Relaxed structures: C2/m TaSb2(10-1) on Fm-3m Rb2O(100)

4 cells of TaSb2(10-1) on 6 of Rb2O(100), with [101] along [011]; the film is strained by +1.2% and −3.1% in the plane and +0.7% along its normal. The learned potential PET-MAD placed the film on the substrate, for up to three pairs of terminations. DFT then relaxed up to 6 Å on each side of the interface, with the rest of the substrate held and the rest of the film rigid, and the same atoms of each slab alone.

The interface (36 O, 72 Rb, 48 Sb and 24 Ta atoms), relaxed in r2SCAN+rVV10:
180
Lattice="9.4834 0 0 0 14.2251 0 0 0 48" pbc="T T F"
Rb 2.387 0.019 7.365
Rb 7.129 0.019 7.365
Rb 2.387 4.761 7.365
Rb 7.129 4.761 7.365
Rb 2.387 9.502 7.365
Rb 7.129 9.502 7.365
O 2.364 2.385 8.842
O 7.105 2.385 8.842
O 2.364 7.126 8.842
O 7.105 7.126 8.842
O 2.364 11.868 8.842
O 7.105 11.868 8.842
Rb 4.737 2.374 10.217
Rb 9.478 2.374 10.217
Rb 4.737 7.116 10.217
Rb 9.478 7.116 10.217
Rb 4.737 11.857 10.217
Rb 9.478 11.857 10.217
Rb 2.367 0.004 10.671
Rb 7.109 0.004 10.671
Rb 2.367 4.746 10.671
Rb 7.109 4.746 10.671
Rb 2.367 9.488 10.671
Rb 7.109 9.488 10.671
O 4.735 0.003 12.208
O 9.477 0.003 12.208
O 4.735 4.745 12.208
O 9.477 4.745 12.208
O 4.735 9.486 12.208
O 9.477 9.486 12.208
Rb 2.371 0 13.856
Rb 7.113 0 13.856
Rb 0 2.371 13.856
Rb 4.742 2.371 13.856
Rb 2.371 4.742 13.856
Rb 7.113 4.742 13.856
Rb 0 7.113 13.856
Rb 4.742 7.113 13.856
Rb 2.371 9.483 13.856
Rb 7.113 9.483 13.856
Rb 0 11.854 13.856
Rb 4.742 11.854 13.856
O 2.371 2.371 15.532
O 7.113 2.371 15.532
O 2.371 7.113 15.532
O 7.113 7.113 15.532
O 2.371 11.854 15.532
O 7.113 11.854 15.532
Rb 2.371 0 17.209
Rb 7.113 0 17.209
Rb 0 2.371 17.209
Rb 4.742 2.371 17.209
Rb 2.371 4.742 17.209
Rb 7.113 4.742 17.209
Rb 0 7.113 17.209
Rb 4.742 7.113 17.209
Rb 2.371 9.483 17.209
Rb 7.113 9.483 17.209
Rb 0 11.854 17.209
Rb 4.742 11.854 17.209
O 0 0 18.885
O 4.742 0 18.885
O 0 4.742 18.885
O 4.742 4.742 18.885
O 0 9.483 18.885
O 4.742 9.483 18.885
Rb 2.371 0 20.561
Rb 7.113 0 20.561
Rb 0 2.371 20.561
Rb 4.742 2.371 20.561
Rb 2.371 4.742 20.561
Rb 7.113 4.742 20.561
Rb 0 7.113 20.561
Rb 4.742 7.113 20.561
Rb 2.371 9.483 20.561
Rb 7.113 9.483 20.561
Rb 0 11.854 20.561
Rb 4.742 11.854 20.561
O 2.355 2.369 22.142
O 2.379 7.091 22.116
O 7.082 7.094 22.144
O 7.111 2.369 22.176
O 2.352 11.851 22.159
O 7.125 11.853 22.197
Rb 4.732 2.334 23.709
Rb 4.736 7.072 23.709
Rb 4.742 11.835 23.698
Rb 9.45 7.023 23.754
Rb 9.456 2.408 23.866
Rb 2.301 0.009 24.023
Rb 2.327 4.724 24.04
Rb 2.33 9.431 23.986
Rb 9.455 11.806 24.034
Rb 7.114 0.009 24.201
Rb 7.092 4.725 24.202
Rb 7.078 9.435 24.174
O 0.005 9.265 25.218
O 4.657 4.649 25.285
O 4.643 9.41 25.264
O 4.648 14.168 25.271
O 0.024 0.194 25.451
O 0.017 4.833 25.455
Rb 4.468 2.293 26.933
Rb 4.403 6.866 26.922
Rb 4.386 11.756 26.866
Rb 0.028 7.384 27.185
Rb 0.051 3.001 27.379
Rb 0.105 13.201 27.733
Sb 6.622 0.792 29.566
Sb 6.587 4.376 29.563
Sb 6.612 7.935 29.598
Sb 6.652 11.457 29.6
Sb 2.785 4.382 29.938
Sb 2.77 0.801 29.968
Sb 2.744 7.939 30.017
Sb 2.736 11.454 30.049
Ta 4.792 2.58 31.002
Ta 4.784 6.145 31.008
Ta 4.785 9.699 31.003
Ta 4.792 13.245 30.995
Ta 7.675 2.587 31.546
Ta 7.687 6.128 31.551
Ta 7.712 9.692 31.565
Ta 7.688 13.263 31.569
Sb 0.528 4.354 31.844
Sb 0.52 0.812 31.862
Sb 0.515 7.906 31.893
Sb 0.506 11.484 31.911
Sb 5.921 0.803 32.914
Sb 5.922 4.361 32.914
Sb 5.931 7.919 32.916
Sb 5.93 11.472 32.916
Sb 3.262 2.583 33.471
Sb 3.261 6.137 33.476
Sb 3.263 9.693 33.48
Sb 3.267 13.252 33.475
Sb 8.759 2.586 34.184
Sb 8.759 6.129 34.191
Sb 8.763 9.694 34.208
Sb 8.762 13.263 34.202
Ta 1.407 0.809 34.741
Ta 1.405 4.36 34.738
Ta 1.403 7.914 34.747
Ta 1.405 11.478 34.749
Ta 4.477 0.802 35.433
Ta 4.477 4.358 35.433
Ta 4.477 7.914 35.433
Ta 4.477 11.47 35.433
Sb 6.59 2.581 36.03
Sb 6.59 6.137 36.03
Sb 6.59 9.693 36.03
Sb 6.59 13.25 36.03
Sb 2.655 2.588 36.759
Sb 2.655 6.144 36.759
Sb 2.655 9.7 36.759
Sb 2.655 13.256 36.759
Sb 9.447 0.812 37.323
Sb 9.447 4.368 37.323
Sb 9.447 7.925 37.323
Sb 9.447 11.481 37.323
Sb 5.405 0.805 38.364
Sb 5.405 4.362 38.364
Sb 5.405 7.918 38.364
Sb 5.405 11.474 38.364
Ta 7.684 2.586 38.657
Ta 7.684 6.143 38.657
Ta 7.684 9.699 38.657
Ta 7.684 13.255 38.657
Ta 1.179 2.591 39.21
Ta 1.179 6.147 39.21
Ta 1.179 9.703 39.21
Ta 1.179 13.259 39.21
Sb 3.177 0.812 40.178
Sb 3.177 4.368 40.178
Sb 3.177 7.924 40.178
Sb 3.177 11.48 40.178
Sb 8.802 0.808 40.685
Sb 8.802 4.364 40.685
Sb 8.802 7.92 40.685
Sb 8.802 11.476 40.685

The strained slab of C2/m TaSb2(10-1) alone (48 Sb and 24 Ta atoms), relaxed in r2SCAN+rVV10:
72
Lattice="9.4834 0 0 0 14.2251 0 0 0 25.6" pbc="T T F"
Sb 6.64 0.793 7.274
Sb 6.64 4.349 7.274
Sb 6.64 7.905 7.274
Sb 6.64 11.461 7.274
Sb 2.79 0.792 7.727
Sb 2.79 4.348 7.727
Sb 2.791 7.904 7.727
Sb 2.79 11.46 7.727
Ta 4.815 2.57 8.689
Ta 4.815 6.125 8.689
Ta 4.815 9.682 8.689
Ta 4.815 13.239 8.689
Ta 7.756 2.57 9.229
Ta 7.755 6.127 9.229
Ta 7.756 9.683 9.229
Ta 7.756 13.239 9.229
Sb 0.567 0.793 9.581
Sb 0.567 4.349 9.581
Sb 0.568 7.905 9.581
Sb 0.567 11.461 9.581
Sb 5.977 0.791 10.59
Sb 5.977 4.348 10.59
Sb 5.977 7.904 10.59
Sb 5.977 11.46 10.59
Sb 3.308 2.571 11.166
Sb 3.308 6.127 11.166
Sb 3.308 9.684 11.166
Sb 3.308 13.24 11.166
Sb 8.798 2.573 11.886
Sb 8.798 6.129 11.886
Sb 8.798 9.685 11.886
Sb 8.798 13.242 11.886
Ta 1.445 0.795 12.436
Ta 1.445 4.351 12.436
Ta 1.445 7.908 12.436
Ta 1.445 11.464 12.436
Ta 4.521 0.791 13.122
Ta 4.521 4.347 13.122
Ta 4.521 7.903 13.122
Ta 4.521 11.46 13.122
Sb 6.633 2.57 13.719
Sb 6.633 6.126 13.719
Sb 6.633 9.683 13.719
Sb 6.633 13.239 13.719
Sb 2.698 2.577 14.447
Sb 2.698 6.133 14.447
Sb 2.698 9.69 14.447
Sb 2.698 13.246 14.447
Sb 0.007 0.801 15.012
Sb 0.007 4.357 15.012
Sb 0.007 7.914 15.012
Sb 0.007 11.47 15.012
Sb 5.448 0.794 16.052
Sb 5.448 4.351 16.052
Sb 5.448 7.907 16.052
Sb 5.448 11.463 16.052
Ta 7.727 2.576 16.345
Ta 7.727 6.132 16.345
Ta 7.727 9.688 16.345
Ta 7.727 13.244 16.345
Ta 1.222 2.58 16.898
Ta 1.222 6.136 16.898
Ta 1.222 9.692 16.898
Ta 1.222 13.249 16.898
Sb 3.22 0.801 17.867
Sb 3.22 4.357 17.867
Sb 3.22 7.913 17.867
Sb 3.22 11.47 17.867
Sb 8.845 0.797 18.373
Sb 8.845 4.353 18.373
Sb 8.845 7.909 18.373
Sb 8.845 11.466 18.373
